Orthorhombic MgNiO3 from first principles

The starting structure is a guess, made by putting other elements into a known structure and scaling its cell.

The geometry is from r2SCAN (our DFT code, 500 eV cutoff) under symmetry constraints. Single-point runs followed with the hybrid HSE06 (our DFT code). Values from PBEsol (our DFT code) and the machine-learned potential SevenNet-0 follow a separate relaxation.

Computing times, on virtual CPUs of a shared AMD EPYC server
Method | k-points | One run
r2SCAN (our DFT code) | 7×5×7 | 85 s on 1 CPU
r2SCAN (VASP) | 7×5×7 | not given
PBEsol (our DFT code) | 7×5×7 | 55 s on 1 CPU
r2SCAN+rVV10 (our DFT code) | 7×5×7 | 53 s on 1 CPU
r2SCAN-L (VASP) | 7×5×7 | not given
HSE06 (our DFT code) | 4×3×4 | 67 s on 2 CPUs
HSEsol (our DFT code) | 4×3×4 | 69 s on 2 CPUs
SevenNet-0 | n/a | under 1 s on 1 CPU
PBEsol+DMFT (w2dynamics) | 8×8×6 | not given
One run is the wall time to compute the 20-atom cell from scratch, at fixed geometry with those k-points, plus any analysis of its bands, orbitals and charges, which differs between methods. DMFT's k-points and times are for primitive cells, which can have fewer atoms, and one run covers its bands and all the iterations of its loop.

The properties listed below are for a state with no moment on Ni. The density of states is a broadened average over interpolated bands, and can be 20% or more from the value at the Fermi level itself.

The crystal is orthorhombic (Pnma). Its primitive cell in POSCAR format:
MgNiO3
1.0
5.1051 0 0
0 7.0709 0
0 0 4.8582
O Mg Ni
12 4 4
Direct
0.4453 0.25 0.6304
0.5547 0.75 0.3696
0.0547 0.75 0.1304
0.9453 0.25 0.8696
0.1984 0.5681 0.6916
0.8016 0.4319 0.3084
0.3016 0.4319 0.1916
0.6984 0.5681 0.8084
0.6984 0.9319 0.8084
0.3016 0.0681 0.1916
0.8016 0.0681 0.3084
0.1984 0.9319 0.6916
0.0731 0.25 0.4747
0.9269 0.75 0.5253
0.4269 0.75 0.9747
0.5731 0.25 0.0253
0 0 0
0.5 0 0.5
0.5 0.5 0.5
0 0.5 0

Property | Method and value
Band gap (eV) | r2SCAN gives 0.26, HSE06 gives 1.11, PBEsol gives 0.00
Formation energy (eV/atom) | r2SCAN gives −1.656, PBEsol gives −1.498
Volume per atom (Å³) | r2SCAN gives 8.77, PBEsol gives 8.79, SevenNet-0 gives 9.43
Bulk modulus (GPa) | PBEsol gives 195, SevenNet-0 gives 108
Density of states within 0.4 eV of E_F (states/eV per atom) | PBEsol gives 0.43
Shear modulus (GPa) | PBEsol gives 97, SevenNet-0 gives 43

The r2SCAN gap is so narrow that the bands may be crossed or inverted. Dynamical mean-field theory (PBEsol+DMFT in w2dynamics; U = 8.9 eV and J = 0.93 eV on Ni d; a static U of 8 eV on O p) describes the paramagnet at 600 K. Such results depend on U and J, and a gap is typically 0.6 eV off. The paramagnet is an insulator, whose states are 42% Ni d just below the gap and 56% just above. It has a gap of about 0.4 eV and no large unscreened d moment.

At 0 K, PBEsol finds it unstable, with imaginary vibration at the zone centre (down to 95i cm⁻¹).